Relaxed structures from a DFT study of O at the Σ19 (116)[1-10] symmetric tilt grain boundary in bcc Mo

They can include metastable forms and reference structures, such as a clean host or a free molecule. Learned potentials proposed many of the starting structures, and made any amorphous part.

A periodic cell (Mo108O), relaxed in r2SCAN with the first 14 atoms held:
109
Lattice="4.4559 6.867 0 -4.4559 6.867 0 0 0 28.1963" pbc="T T T"
Mo 1.114 2.808 0.49
Mo -1.114 4.983 0.503
Mo 1.114 9.675 0.49
Mo -1.114 11.85 0.503
Mo -3.342 7.111 1.03
Mo 1.114 7.111 1.03
Mo -1.114 2.448 1.872
Mo -1.114 9.315 1.872
Mo -1.114 6.894 26.593
Mo 3.342 6.894 26.593
Mo 1.114 4.845 27.133
Mo 1.114 11.712 27.133
Mo -1.114 2.544 27.307
Mo -1.114 9.411 27.307
Mo 1.114 4.708 2.197
Mo 1.115 11.575 2.197
Mo -1.114 6.816 2.634
Mo 3.342 6.815 2.635
Mo 1.114 2.095 3.318
Mo 1.114 8.962 3.318
Mo -1.114 4.312 3.731
Mo -1.114 11.179 3.731
Mo -3.342 6.468 4.224
Mo 1.114 6.468 4.224
Mo -1.114 1.762 4.801
Mo -1.113 8.628 4.8
Mo 1.115 3.949 5.275
Mo 1.114 10.816 5.275
Mo -1.113 6.122 5.757
Mo 3.342 6.121 5.758
Mo -3.343 8.277 6.31
Mo 1.116 8.278 6.311
Mo -1.113 3.591 6.804
Mo -1.114 10.457 6.806
Mo -3.341 5.763 7.305
Mo 1.114 5.763 7.306
Mo -1.113 7.922 7.84
Mo 3.342 7.922 7.845
Mo 1.115 3.232 8.338
Mo 1.114 10.1 8.338
Mo -1.113 5.407 8.829
Mo 3.343 5.408 8.837
Mo -3.34 7.574 9.374
Mo 1.114 7.574 9.374
Mo -1.113 2.881 9.875
Mo -1.113 9.737 9.882
Mo 1.117 5.069 10.333
Mo 1.112 11.936 10.333
Mo -1.113 7.223 10.907
Mo 3.343 7.226 10.925
Mo 1.125 2.505 11.409
Mo 1.106 9.372 11.409
Mo -1.113 4.749 11.829
Mo -1.113 11.594 11.831
Mo -3.346 6.892 12.494
Mo 1.119 6.892 12.496
Mo -1.114 2.119 12.952
Mo -1.113 8.929 13.005
Mo 1.131 4.397 13.246
Mo 1.099 11.264 13.245
Mo 3.346 6.634 14.137
Mo 1.139 1.893 14.565
Mo -1.113 4.045 14.591
Mo 1.09 8.762 14.566
Mo -1.114 10.888 14.646
Mo -1.114 6.614 15.123
Mo 1.088 4.316 16.004
Mo 1.14 11.183 16.003
Mo -1.114 2.093 16.253
O 3.342 6.86 16.34
Mo -1.113 8.97 16.306
Mo -3.372 6.861 16.677
Mo 1.142 6.862 16.677
Mo -1.115 4.745 17.407
Mo -1.115 11.574 17.415
Mo 1.098 2.511 17.855
Mo 1.129 9.379 17.855
Mo -1.115 7.238 18.292
Mo 3.341 7.255 18.458
Mo 1.109 5.097 18.922
Mo 1.119 11.964 18.922
Mo -1.114 2.907 19.378
Mo -1.114 9.772 19.373
Mo -3.338 7.603 19.877
Mo 1.11 7.603 19.877
Mo 3.342 5.444 20.425
Mo -1.114 5.454 20.411
Mo 1.114 3.282 20.924
Mo 1.113 10.149 20.925
Mo -1.114 7.97 21.408
Mo 3.341 7.978 21.438
Mo -3.343 5.823 21.967
Mo 1.115 5.824 21.967
Mo -1.114 3.652 22.452
Mo -1.114 10.513 22.454
Mo -3.339 8.346 22.944
Mo 1.113 8.346 22.945
Mo -1.113 6.184 23.477
Mo 3.343 6.18 23.48
Mo 1.113 4.024 24.001
Mo 1.116 10.891 24.001
Mo -1.114 1.821 24.438
Mo -1.114 8.69 24.431
Mo -3.341 6.552 25.051
Mo 1.114 6.552 25.051
Mo -1.113 4.419 25.523
Mo -1.113 11.285 25.524
Mo 1.114 2.177 25.931
Mo 1.114 9.043 25.932

A periodic cell (Mo108O), relaxed in r2SCAN with the first 14 atoms held:
109
Lattice="4.4559 6.867 0 -4.4559 6.867 0 0 0 28.1963" pbc="T T T"
Mo 1.114 2.808 0.49
Mo -1.114 4.983 0.503
Mo 1.114 9.675 0.49
Mo -1.114 11.85 0.503
Mo -3.342 7.111 1.03
Mo 1.114 7.111 1.03
Mo -1.114 2.448 1.872
Mo -1.114 9.315 1.872
Mo -1.114 6.894 26.593
Mo 3.342 6.894 26.593
Mo 1.114 4.845 27.133
Mo 1.114 11.712 27.133
Mo -1.114 2.544 27.307
Mo -1.114 9.411 27.307
Mo 1.114 4.68 2.202
Mo 1.114 11.546 2.201
Mo -1.114 6.781 2.629
Mo 3.34 6.781 2.629
Mo 1.114 2.034 3.302
Mo 1.114 8.905 3.31
Mo -1.113 4.25 3.733
Mo -1.117 11.116 3.733
Mo -3.343 6.39 4.223
Mo 1.112 6.394 4.225
Mo -1.113 8.533 4.794
Mo 3.339 8.533 4.795
Mo 1.113 3.846 5.271
Mo 1.113 10.707 5.271
Mo -1.116 6.008 5.75
Mo 3.342 6.008 5.75
Mo 1.113 8.146 6.31
Mo -3.342 8.154 6.28
Mo -1.114 3.452 6.8
Mo -1.115 10.319 6.8
Mo -3.343 5.607 7.293
Mo 1.113 5.618 7.306
Mo -1.111 7.756 7.84
Mo 3.337 7.756 7.84
Mo 1.113 3.057 8.34
Mo 1.113 9.92 8.346
Mo -1.112 5.237 8.804
Mo 3.337 5.237 8.804
Mo -3.342 7.391 9.247
Mo 1.113 7.363 9.407
Mo -1.1 2.639 9.865
Mo -1.129 9.506 9.865
Mo 1.113 4.862 10.319
Mo 1.114 11.704 10.326
Mo -1.142 6.963 11.022
Mo 3.37 6.962 11.022
O -3.344 6.935 11.35
Mo 1.113 9.052 11.392
Mo 1.113 2.188 11.458
Mo -1.089 4.416 11.734
Mo -1.141 11.283 11.735
Mo 1.112 6.674 12.558
Mo -1.132 1.914 13.14
Mo 1.111 4.097 13.141
Mo -1.1 8.783 13.14
Mo 1.112 10.892 13.078
Mo -3.347 6.609 13.552
Mo -1.14 4.318 14.495
Mo -1.093 11.185 14.496
Mo 1.112 2.072 14.744
Mo 1.111 8.862 14.697
Mo -1.126 6.817 15.204
Mo 3.347 6.816 15.206
Mo 1.111 4.648 15.911
Mo 1.112 11.497 15.9
Mo -1.127 2.401 16.311
Mo -1.107 9.269 16.312
Mo -3.344 7.125 16.78
Mo 1.111 7.119 16.802
Mo -1.12 4.956 17.396
Mo -1.113 11.822 17.396
Mo 1.111 2.759 17.845
Mo 1.111 9.615 17.838
Mo -1.115 7.448 18.339
Mo 3.338 7.448 18.339
Mo -3.345 5.274 18.887
Mo 1.111 5.273 18.897
Mo -1.117 3.09 19.384
Mo -1.116 9.957 19.384
Mo -3.344 7.775 19.878
Mo 1.111 7.775 19.883
Mo -1.116 5.606 20.413
Mo 3.34 5.607 20.413
Mo 1.112 3.43 20.92
Mo 1.112 10.294 20.917
Mo -1.118 8.112 21.41
Mo 3.342 8.112 21.41
Mo -3.343 5.948 21.959
Mo 1.112 5.95 21.96
Mo -1.115 3.767 22.448
Mo -1.115 10.634 22.448
Mo -3.343 8.453 22.943
Mo 1.113 8.452 22.944
Mo -1.115 6.274 23.48
Mo 3.341 6.274 23.48
Mo 1.113 4.105 23.998
Mo 1.113 10.972 23.997
Mo -1.115 1.893 24.427
Mo -1.115 8.761 24.428
Mo -3.343 6.602 25.052
Mo 1.113 6.603 25.053
Mo -1.114 4.46 25.526
Mo -1.115 11.327 25.526
Mo 1.113 2.216 25.928
Mo 1.113 9.084 25.929

A periodic cell (Mo108), relaxed in r2SCAN with the first 14 atoms held:
108
Lattice="4.4559 6.867 0 -4.4559 6.867 0 0 0 28.1963" pbc="T T T"
Mo 1.114 2.808 0.49
Mo -1.114 4.983 0.503
Mo 1.114 9.675 0.49
Mo -1.114 11.85 0.503
Mo -3.342 7.111 1.03
Mo 1.114 7.111 1.03
Mo -1.114 2.448 1.872
Mo -1.114 9.315 1.872
Mo -1.114 6.894 26.593
Mo 3.342 6.894 26.593
Mo 1.114 4.845 27.133
Mo 1.114 11.712 27.133
Mo -1.114 2.544 27.307
Mo -1.114 9.411 27.307
Mo 1.114 4.681 2.207
Mo 1.115 11.548 2.207
Mo -1.113 6.785 2.636
Mo 3.341 6.785 2.636
Mo 1.114 2.042 3.318
Mo 1.114 8.912 3.319
Mo -1.113 4.257 3.739
Mo -1.115 11.124 3.739
Mo -3.342 6.402 4.232
Mo 1.113 6.402 4.232
Mo -1.113 8.545 4.8
Mo 3.341 8.545 4.8
Mo 1.114 3.854 5.286
Mo 1.115 10.721 5.285
Mo -1.115 6.023 5.759
Mo 3.343 6.023 5.76
Mo -3.341 8.163 6.322
Mo 1.114 8.16 6.325
Mo -1.113 3.469 6.81
Mo -1.115 10.336 6.81
Mo -3.342 5.63 7.313
Mo 1.114 5.631 7.316
Mo -1.115 7.781 7.851
Mo 3.344 7.781 7.851
Mo 1.114 3.077 8.358
Mo 1.114 9.946 8.352
Mo -1.115 5.259 8.816
Mo 3.343 5.259 8.816
Mo -3.341 7.4 9.384
Mo 1.115 7.391 9.394
Mo -1.104 2.677 9.884
Mo -1.122 9.545 9.885
Mo 1.114 4.885 10.316
Mo 1.115 11.775 10.327
Mo -1.116 7.021 10.97
Mo 3.345 7.02 10.97
Mo 1.114 9.087 11.392
Mo 1.115 2.2 11.464
Mo -1.113 4.519 11.739
Mo -1.114 11.387 11.739
Mo 1.114 6.682 12.594
Mo -1.092 1.911 13.066
Mo 1.114 4.116 13.127
Mo -1.137 8.78 13.064
Mo 1.114 10.894 13.082
Mo -3.343 6.582 13.48
Mo -1.135 4.291 14.485
Mo -1.093 11.156 14.486
Mo 1.114 2.067 14.726
Mo 1.113 8.844 14.669
Mo -1.125 6.8 15.165
Mo 3.35 6.799 15.166
Mo 1.113 4.632 15.897
Mo 1.114 11.48 15.89
Mo -1.125 2.384 16.284
Mo -1.105 9.251 16.284
Mo -3.343 7.112 16.739
Mo 1.113 7.105 16.772
Mo -1.119 4.946 17.379
Mo -1.111 11.813 17.379
Mo 1.113 2.747 17.83
Mo 1.113 9.603 17.821
Mo -1.115 7.437 18.316
Mo 3.34 7.438 18.316
Mo -3.343 5.267 18.871
Mo 1.113 5.264 18.882
Mo -1.116 3.08 19.364
Mo -1.114 9.947 19.365
Mo -3.343 7.766 19.86
Mo 1.113 7.767 19.867
Mo -1.114 5.599 20.398
Mo 3.341 5.599 20.398
Mo 1.113 3.423 20.909
Mo 1.113 10.288 20.905
Mo -1.116 8.106 21.396
Mo 3.343 8.106 21.396
Mo -3.342 5.944 21.947
Mo 1.113 5.945 21.949
Mo -1.115 3.762 22.436
Mo -1.114 10.629 22.436
Mo -3.342 8.448 22.932
Mo 1.114 8.448 22.934
Mo -1.114 6.27 23.47
Mo 3.342 6.27 23.47
Mo 1.114 4.101 23.991
Mo 1.114 10.968 23.99
Mo -1.115 1.89 24.42
Mo -1.114 8.757 24.42
Mo -3.342 6.6 25.045
Mo 1.113 6.6 25.046
Mo -1.114 4.458 25.52
Mo -1.114 11.325 25.52
Mo 1.113 2.214 25.924
Mo 1.114 9.081 25.925

A periodic cell (Mo108O), relaxed in r2SCAN with the first 14 atoms held:
109
Lattice="4.4559 6.867 0 -4.4559 6.867 0 0 0 28.1963" pbc="T T T"
Mo 1.114 2.808 0.49
Mo -1.114 4.983 0.503
Mo 1.114 9.675 0.49
Mo -1.114 11.85 0.503
Mo -3.342 7.111 1.03
Mo 1.114 7.111 1.03
Mo -1.114 2.448 1.872
Mo -1.114 9.315 1.872
Mo -1.114 6.894 26.593
Mo 3.342 6.894 26.593
Mo 1.114 4.845 27.133
Mo 1.114 11.712 27.133
Mo -1.114 2.544 27.307
Mo -1.114 9.411 27.307
Mo 1.115 4.677 2.198
Mo 1.115 11.544 2.197
Mo -1.114 6.776 2.624
Mo 3.341 6.776 2.623
Mo 1.113 2.028 3.301
Mo 1.116 8.896 3.303
Mo -1.113 4.245 3.726
Mo -1.115 11.111 3.726
Mo -3.342 6.385 4.214
Mo 1.114 6.386 4.216
Mo -1.113 8.525 4.781
Mo 3.342 8.522 4.785
Mo 1.115 3.832 5.263
Mo 1.114 10.698 5.263
Mo -1.116 5.996 5.739
Mo 3.341 5.996 5.738
Mo -3.341 8.136 6.288
Mo 1.114 8.131 6.296
Mo -1.116 3.435 6.783
Mo -1.111 10.302 6.786
Mo -3.34 5.594 7.278
Mo 1.114 5.593 7.291
Mo -1.105 7.747 7.806
Mo 3.337 7.741 7.821
Mo 1.119 3.038 8.324
Mo 1.111 9.906 8.326
Mo -1.107 5.201 8.782
Mo 3.341 5.219 8.787
Mo -3.317 7.343 9.289
Mo 1.113 7.356 9.358
Mo -1.116 2.624 9.835
Mo -1.114 9.506 9.858
Mo 1.112 4.842 10.289
Mo 1.108 11.718 10.291
Mo -1.075 6.966 10.883
Mo 3.345 6.957 10.904
Mo 1.106 2.12 11.377
Mo 1.117 9.047 11.415
Mo -1.113 4.417 11.712
Mo -1.165 11.301 11.708
O 0.146 0.591 12.478
Mo 1.023 6.589 12.642
Mo -1.228 1.948 13.134
Mo 1.1 4.018 13.114
Mo -2.589 6.575 13.058
Mo -1.118 8.76 13.132
Mo 1.056 10.954 13.099
Mo -1.125 4.351 14.491
Mo -1.145 11.217 14.508
Mo 1.095 8.935 14.717
Mo 1.131 2.106 14.847
Mo 3.299 6.841 15.295
Mo -1.081 6.855 15.298
Mo 1.101 4.665 15.912
Mo 1.103 11.548 15.894
Mo -1.129 2.432 16.318
Mo -1.11 9.312 16.331
Mo 1.128 7.147 16.812
Mo -3.352 7.16 16.8
Mo -1.12 4.985 17.406
Mo -1.116 11.852 17.408
Mo 1.107 2.788 17.878
Mo 1.112 9.648 17.85
Mo -1.118 7.481 18.381
Mo 3.339 7.48 18.368
Mo -3.348 5.3 18.899
Mo 1.112 5.296 18.908
Mo -1.12 3.118 19.395
Mo -1.114 9.984 19.398
Mo -3.342 7.799 19.89
Mo 1.11 7.799 19.892
Mo -1.118 5.628 20.427
Mo 3.339 5.631 20.428
Mo 1.113 3.451 20.937
Mo 1.11 10.317 20.929
Mo -1.116 8.133 21.43
Mo 3.341 8.133 21.424
Mo -3.343 5.967 21.97
Mo 1.111 5.966 21.972
Mo -1.116 3.782 22.457
Mo -1.114 10.65 22.458
Mo -3.343 8.467 22.949
Mo 1.113 8.467 22.951
Mo -1.114 6.286 23.489
Mo 3.342 6.286 23.49
Mo 1.113 4.115 24.005
Mo 1.114 10.982 24.003
Mo -1.116 1.903 24.433
Mo -1.115 8.77 24.435
Mo -3.343 6.609 25.06
Mo 1.113 6.61 25.06
Mo -1.114 4.466 25.531
Mo -1.115 11.332 25.53
Mo 1.113 2.222 25.931
Mo 1.115 9.089 25.932

A periodic cell (Mo108O), relaxed in r2SCAN with the first 14 atoms held:
109
Lattice="4.4559 6.867 0 -4.4559 6.867 0 0 0 28.1963" pbc="T T T"
Mo 1.114 2.808 0.49
Mo -1.114 4.983 0.503
Mo 1.114 9.675 0.49
Mo -1.114 11.85 0.503
Mo -3.342 7.111 1.03
Mo 1.114 7.111 1.03
Mo -1.114 2.448 1.872
Mo -1.114 9.315 1.872
Mo -1.114 6.894 26.593
Mo 3.342 6.894 26.593
Mo 1.114 4.845 27.133
Mo 1.114 11.712 27.133
Mo -1.114 2.544 27.307
Mo -1.114 9.411 27.307
Mo 1.114 4.708 2.189
Mo 1.115 11.575 2.189
Mo -1.114 6.813 2.624
Mo 3.341 6.814 2.624
Mo 1.113 2.093 3.306
Mo 1.114 8.961 3.306
Mo -1.115 4.312 3.721
Mo -1.115 11.181 3.716
Mo -3.343 6.466 4.208
Mo 1.112 6.466 4.207
Mo -1.115 1.759 4.788
Mo -1.114 8.626 4.786
Mo 1.111 3.948 5.257
Mo 1.116 10.815 5.257
Mo -1.115 6.121 5.739
Mo 3.341 6.121 5.738
Mo -3.343 8.279 6.284
Mo 1.113 8.279 6.284
Mo -1.115 3.589 6.787
Mo -1.115 10.461 6.768
Mo -3.344 5.763 7.278
Mo 1.112 5.764 7.278
Mo -1.116 7.919 7.814
Mo 3.34 7.918 7.825
Mo 1.107 3.234 8.313
Mo 1.117 10.101 8.313
Mo -1.116 5.403 8.81
Mo 3.34 5.404 8.807
Mo -3.343 7.576 9.324
Mo 1.112 7.576 9.324
Mo -1.115 9.764 9.791
Mo -1.116 2.87 9.867
Mo 1.106 5.069 10.306
Mo 1.117 11.936 10.306
Mo -1.116 7.228 10.873
Mo 3.341 7.209 10.9
Mo 1.095 2.506 11.372
Mo 1.13 9.373 11.371
Mo -1.116 4.733 11.837
Mo -1.116 11.586 11.815
Mo -3.375 6.881 12.404
Mo 1.142 6.882 12.403
Mo -1.116 9.042 12.712
Mo -1.117 2.005 13.02
Mo 1.108 4.384 13.222
Mo 1.114 11.251 13.222
Mo 1.146 1.788 14.571
Mo -1.116 3.935 14.601
O -1.115 8.244 14.579
Mo 1.079 8.655 14.571
Mo -1.117 10.896 14.637
Mo 3.339 6.519 15.076
Mo -1.116 6.373 15.298
Mo 1.121 4.326 16.007
Mo 1.101 11.193 16.007
Mo -1.117 2.083 16.322
Mo -1.117 8.992 16.5
Mo -3.356 6.838 16.806
Mo 1.121 6.838 16.806
Mo -1.117 4.674 17.452
Mo -1.117 11.588 17.455
Mo 1.114 2.501 17.89
Mo 1.109 9.368 17.89
Mo -1.117 7.206 18.39
Mo 3.339 7.226 18.354
Mo 1.113 5.059 18.945
Mo 1.112 11.926 18.945
Mo -1.116 2.879 19.421
Mo -1.116 9.76 19.453
Mo -3.345 7.581 19.911
Mo 1.114 7.581 19.91
Mo 3.34 5.432 20.445
Mo -1.116 5.423 20.451
Mo 1.11 3.261 20.949
Mo 1.114 10.128 20.949
Mo -1.115 7.956 21.444
Mo 3.34 7.957 21.436
Mo -3.344 5.81 21.987
Mo 1.113 5.809 21.987
Mo -1.115 3.64 22.477
Mo -1.115 10.506 22.483
Mo -3.343 8.334 22.968
Mo 1.113 8.334 22.968
Mo -1.115 6.17 23.497
Mo 3.341 6.172 23.495
Mo 1.113 4.014 24.015
Mo 1.113 10.881 24.015
Mo -1.115 1.81 24.446
Mo -1.115 8.677 24.447
Mo -3.342 6.544 25.062
Mo 1.114 6.543 25.062
Mo -1.114 4.415 25.535
Mo -1.113 11.282 25.536
Mo 1.113 2.171 25.941
Mo 1.114 9.037 25.941

A periodic cell (Mo107O), relaxed in r2SCAN with the first 14 atoms held:
108
Lattice="4.4559 6.867 0 -4.4559 6.867 0 0 0 28.1963" pbc="T T T"
Mo 1.114 2.808 0.49
Mo -1.114 4.983 0.503
Mo 1.114 9.675 0.49
Mo -1.114 11.85 0.503
Mo -3.342 7.111 1.03
Mo 1.114 7.111 1.03
Mo -1.114 2.448 1.872
Mo -1.114 9.315 1.872
Mo -1.114 6.894 26.593
Mo 3.342 6.894 26.593
Mo 1.114 4.845 27.133
Mo 1.114 11.712 27.133
Mo -1.114 2.544 27.307
Mo -1.114 9.411 27.307
Mo 1.109 4.696 2.216
Mo 1.108 11.561 2.217
Mo -1.122 6.802 2.652
Mo 3.335 6.802 2.654
Mo 1.106 2.076 3.337
Mo 1.105 8.941 3.334
Mo -1.125 4.287 3.754
Mo -1.124 11.154 3.756
Mo -3.355 6.441 4.248
Mo 1.101 6.438 4.252
Mo -1.127 8.596 4.826
Mo 3.327 8.595 4.826
Mo 1.099 3.911 5.31
Mo 1.098 10.778 5.311
Mo -1.13 6.082 5.791
Mo 3.322 6.082 5.794
Mo 1.094 8.234 6.348
Mo -3.361 8.234 6.354
Mo -1.133 3.539 6.844
Mo -1.138 10.407 6.853
Mo -3.365 5.707 7.344
Mo 1.091 5.708 7.362
Mo -1.141 7.866 7.894
Mo 3.32 7.867 7.895
Mo 1.089 3.173 8.394
Mo 1.087 10.034 8.391
Mo -1.145 5.346 8.869
Mo 3.316 5.344 8.887
Mo -3.367 7.522 9.437
Mo 1.083 7.498 9.422
Mo -1.134 2.796 9.928
Mo -1.15 9.672 9.964
Mo 1.072 4.982 10.434
Mo 1.061 11.871 10.364
Mo -1.153 7.136 10.975
Mo 3.322 7.141 10.979
Mo 1.095 9.233 11.443
Mo 1.091 2.448 11.549
Mo -1.138 4.652 11.842
Mo -1.193 11.514 11.88
Mo -3.353 6.8 12.542
Mo 1.112 6.697 12.632
Mo -1.108 1.968 13.043
Mo -1.109 8.793 13.055
Mo 1.135 11.093 13.174
O 2.128 5.417 13.861
Mo -0.972 4.139 14.4
Mo -1.045 10.853 14.492
Mo 1.126 1.927 14.619
Mo 1.165 8.783 14.638
Mo -1.098 6.664 15.116
Mo 3.36 6.686 15.102
Mo 1.165 4.522 15.75
Mo 1.171 11.365 15.89
Mo -1.073 2.277 16.235
Mo -1.084 9.102 16.279
Mo -3.305 6.997 16.709
Mo 1.142 7.021 16.722
Mo -1.061 4.857 17.314
Mo -1.084 11.72 17.322
Mo 1.136 2.657 17.773
Mo 1.151 9.52 17.797
Mo -1.086 7.34 18.299
Mo 3.376 7.353 18.274
Mo -3.314 5.186 18.847
Mo 1.144 5.176 18.807
Mo -1.083 3.007 19.326
Mo -1.089 9.869 19.332
Mo -3.318 7.69 19.821
Mo 1.143 7.693 19.827
Mo -1.086 5.531 20.36
Mo 3.367 5.528 20.36
Mo 1.135 3.359 20.872
Mo 1.14 10.223 20.875
Mo -1.094 8.048 21.372
Mo 3.364 8.046 21.368
Mo -3.323 5.889 21.923
Mo 1.135 5.888 21.914
Mo -1.095 3.711 22.412
Mo -1.097 10.578 22.411
Mo -3.326 8.401 22.909
Mo 1.131 8.403 22.912
Mo -1.098 6.23 23.449
Mo 3.355 6.229 23.449
Mo 1.127 4.066 23.972
Mo 1.127 10.932 23.972
Mo -1.102 1.859 24.406
Mo -1.103 8.727 24.407
Mo -3.332 6.577 25.03
Mo 1.122 6.577 25.027
Mo -1.106 4.439 25.508
Mo -1.107 11.306 25.507
Mo 1.119 2.196 25.913
Mo 1.119 9.064 25.914

A periodic cell (Mo108O), relaxed in r2SCAN with the first 14 atoms held:
109
Lattice="4.4559 6.867 0 -4.4559 6.867 0 0 0 28.1963" pbc="T T T"
Mo 1.114 2.808 0.49
Mo -1.114 4.983 0.503
Mo 1.114 9.675 0.49
Mo -1.114 11.85 0.503
Mo -3.342 7.111 1.03
Mo 1.114 7.111 1.03
Mo -1.114 2.448 1.872
Mo -1.114 9.315 1.872
Mo -1.114 6.894 26.593
Mo 3.342 6.894 26.593
Mo 1.114 4.845 27.133
Mo 1.114 11.712 27.133
Mo -1.114 2.544 27.307
Mo -1.114 9.411 27.307
Mo 1.114 4.697 2.187
Mo 1.115 11.564 2.186
Mo -1.114 6.796 2.622
Mo 3.342 6.796 2.622
Mo 1.114 2.062 3.299
Mo 1.114 8.929 3.301
Mo -1.114 4.28 3.719
Mo -1.114 11.148 3.719
Mo -3.342 6.428 4.205
Mo 1.114 6.429 4.205
Mo -1.113 8.58 4.78
Mo 3.343 8.58 4.78
Mo 1.115 3.899 5.242
Mo 1.115 10.766 5.248
Mo -1.113 6.065 5.735
Mo 3.341 6.065 5.735
Mo -3.342 8.212 6.276
Mo 1.114 8.215 6.283
Mo -1.114 3.516 6.78
Mo -1.113 10.383 6.779
Mo -3.342 5.682 7.267
Mo 1.115 5.691 7.271
Mo -1.114 7.836 7.812
Mo 3.343 7.836 7.812
Mo 1.115 3.153 8.271
Mo 1.114 10 8.301
Mo -1.112 5.307 8.794
Mo 3.341 5.307 8.794
Mo -3.341 7.463 9.314
Mo 1.115 7.481 9.338
Mo -1.11 2.763 9.848
Mo -1.116 9.63 9.848
Mo 1.115 4.979 10.28
Mo 1.115 11.786 10.274
Mo -1.103 7.087 10.879
Mo 3.334 7.087 10.878
Mo 1.115 2.428 11.229
Mo 1.115 9.223 11.389
Mo -1.098 4.593 11.786
Mo -1.127 11.461 11.786
Mo -3.339 6.579 12.34
Mo 1.114 6.782 12.492
Mo -1.083 1.921 13.092
O -3.346 8.434 13.057
Mo -1.145 8.79 13.091
Mo 1.115 4.339 13.165
Mo 1.114 11.033 13.175
Mo -1.112 4.1 14.59
Mo 1.114 8.764 14.601
Mo -1.114 10.967 14.591
Mo 1.115 1.962 15.016
Mo -1.063 6.652 15.234
Mo 3.29 6.652 15.234
Mo 1.115 4.447 15.989
Mo 1.115 11.341 15.966
Mo -1.13 2.226 16.366
Mo -1.096 9.093 16.366
Mo -3.341 6.981 16.84
Mo 1.114 6.967 16.789
Mo -1.118 4.826 17.451
Mo -1.109 11.693 17.451
Mo 1.114 9.483 17.869
Mo 1.114 2.636 17.957
Mo -1.112 7.325 18.387
Mo 3.34 7.325 18.387
Mo -3.342 5.159 18.94
Mo 1.114 5.162 18.945
Mo -1.118 2.98 19.423
Mo -1.108 9.847 19.423
Mo -3.341 7.669 19.919
Mo 1.115 7.669 19.906
Mo -1.113 5.513 20.45
Mo 3.342 5.513 20.451
Mo 1.114 10.207 20.949
Mo 1.115 3.346 20.97
Mo -1.112 8.031 21.443
Mo 3.341 8.031 21.443
Mo -3.341 5.876 21.988
Mo 1.114 5.876 21.989
Mo -1.116 3.699 22.474
Mo -1.111 10.565 22.474
Mo -3.342 8.389 22.968
Mo 1.114 8.389 22.966
Mo -1.113 6.219 23.499
Mo 3.343 6.219 23.499
Mo 1.115 4.059 24.021
Mo 1.115 10.925 24.014
Mo -1.114 1.849 24.446
Mo -1.113 8.716 24.446
Mo -3.341 6.572 25.064
Mo 1.114 6.573 25.065
Mo -1.114 4.436 25.535
Mo -1.113 11.303 25.536
Mo 1.114 2.192 25.941
Mo 1.114 9.061 25.94

A periodic cell (Mo108O), relaxed in r2SCAN with the first 14 atoms held:
109
Lattice="4.4559 6.867 0 -4.4559 6.867 0 0 0 28.1963" pbc="T T T"
Mo 1.114 2.808 0.49
Mo -1.114 4.983 0.503
Mo 1.114 9.675 0.49
Mo -1.114 11.85 0.503
Mo -3.342 7.111 1.03
Mo 1.114 7.111 1.03
Mo -1.114 2.448 1.872
Mo -1.114 9.315 1.872
Mo -1.114 6.894 26.593
Mo 3.342 6.894 26.593
Mo 1.114 4.845 27.133
Mo 1.114 11.712 27.133
Mo -1.114 2.544 27.307
Mo -1.114 9.411 27.307
Mo 1.113 4.709 2.194
Mo 1.112 11.575 2.193
Mo -1.117 6.814 2.631
Mo 3.34 6.815 2.63
Mo 1.113 2.097 3.315
Mo 1.11 8.963 3.314
Mo -1.116 4.317 3.726
Mo -1.117 11.181 3.726
Mo -3.344 6.472 4.215
Mo 1.111 6.471 4.219
Mo -1.117 1.767 4.79
Mo -1.118 8.631 4.794
Mo 1.111 3.952 5.269
Mo 1.109 10.821 5.266
Mo 3.336 6.126 5.748
Mo -1.118 6.126 5.751
Mo -3.345 8.283 6.303
Mo 1.108 8.286 6.3
Mo -1.116 3.599 6.799
Mo -1.121 10.462 6.803
Mo -3.347 5.771 7.29
Mo 1.109 5.773 7.3
Mo -1.119 7.933 7.838
Mo 3.335 7.933 7.804
Mo 1.109 3.244 8.337
Mo 1.104 10.11 8.324
Mo -1.124 5.417 8.831
Mo 3.335 5.411 8.815
Mo -3.337 7.589 9.357
Mo 1.094 7.584 9.351
Mo -1.141 2.878 9.834
Mo -1.115 9.757 9.895
Mo 1.11 5.075 10.329
Mo 1.116 11.941 10.311
Mo 3.337 7.231 10.794
Mo -1.131 7.24 10.901
Mo 1.103 2.493 11.405
Mo 1.117 9.402 11.404
Mo -1.188 4.777 11.828
Mo -1.099 11.661 11.844
Mo -3.333 6.885 12.485
Mo 1.094 6.938 12.457
O -0.236 3.24 12.833
Mo -1.122 8.893 13.026
Mo 1.089 11.252 13.225
Mo 1.274 4.547 13.304
Mo 3.309 8.259 13.292
Mo -1.098 3.916 14.578
Mo -1.081 10.826 14.63
Mo 1.091 8.698 14.684
Mo -3.254 8.633 14.763
Mo -1.086 6.474 15.089
Mo 3.325 6.494 15.206
Mo 1.106 4.301 16.002
Mo 1.147 11.199 15.992
Mo -1.101 8.94 16.34
Mo -1.114 2.079 16.351
Mo 1.106 6.842 16.773
Mo -3.316 6.85 16.782
Mo -1.106 4.704 17.424
Mo -1.102 11.572 17.444
Mo 1.117 2.497 17.888
Mo 1.124 9.367 17.871
Mo -1.103 7.21 18.351
Mo 3.346 7.214 18.363
Mo 1.117 5.057 18.928
Mo 1.124 11.927 18.928
Mo -1.109 2.877 19.408
Mo -1.108 9.75 19.405
Mo -3.334 7.575 19.893
Mo 1.117 7.576 19.892
Mo -1.108 5.423 20.43
Mo 3.348 5.426 20.435
Mo 1.12 3.26 20.941
Mo 1.118 10.126 20.937
Mo -1.108 7.952 21.427
Mo 3.346 7.953 21.428
Mo -3.339 5.806 21.977
Mo 1.119 5.805 21.976
Mo -1.111 3.633 22.463
Mo -1.11 10.5 22.463
Mo -3.338 8.33 22.957
Mo 1.118 8.33 22.958
Mo -1.11 6.168 23.486
Mo 3.346 6.167 23.487
Mo 1.117 4.011 24.008
Mo 1.117 10.878 24.008
Mo -1.111 1.809 24.44
Mo -1.111 8.676 24.439
Mo -3.339 6.542 25.053
Mo 1.115 6.543 25.054
Mo -1.112 4.41 25.529
Mo -1.112 11.278 25.528
Mo 1.115 2.167 25.938
Mo 1.115 9.036 25.938
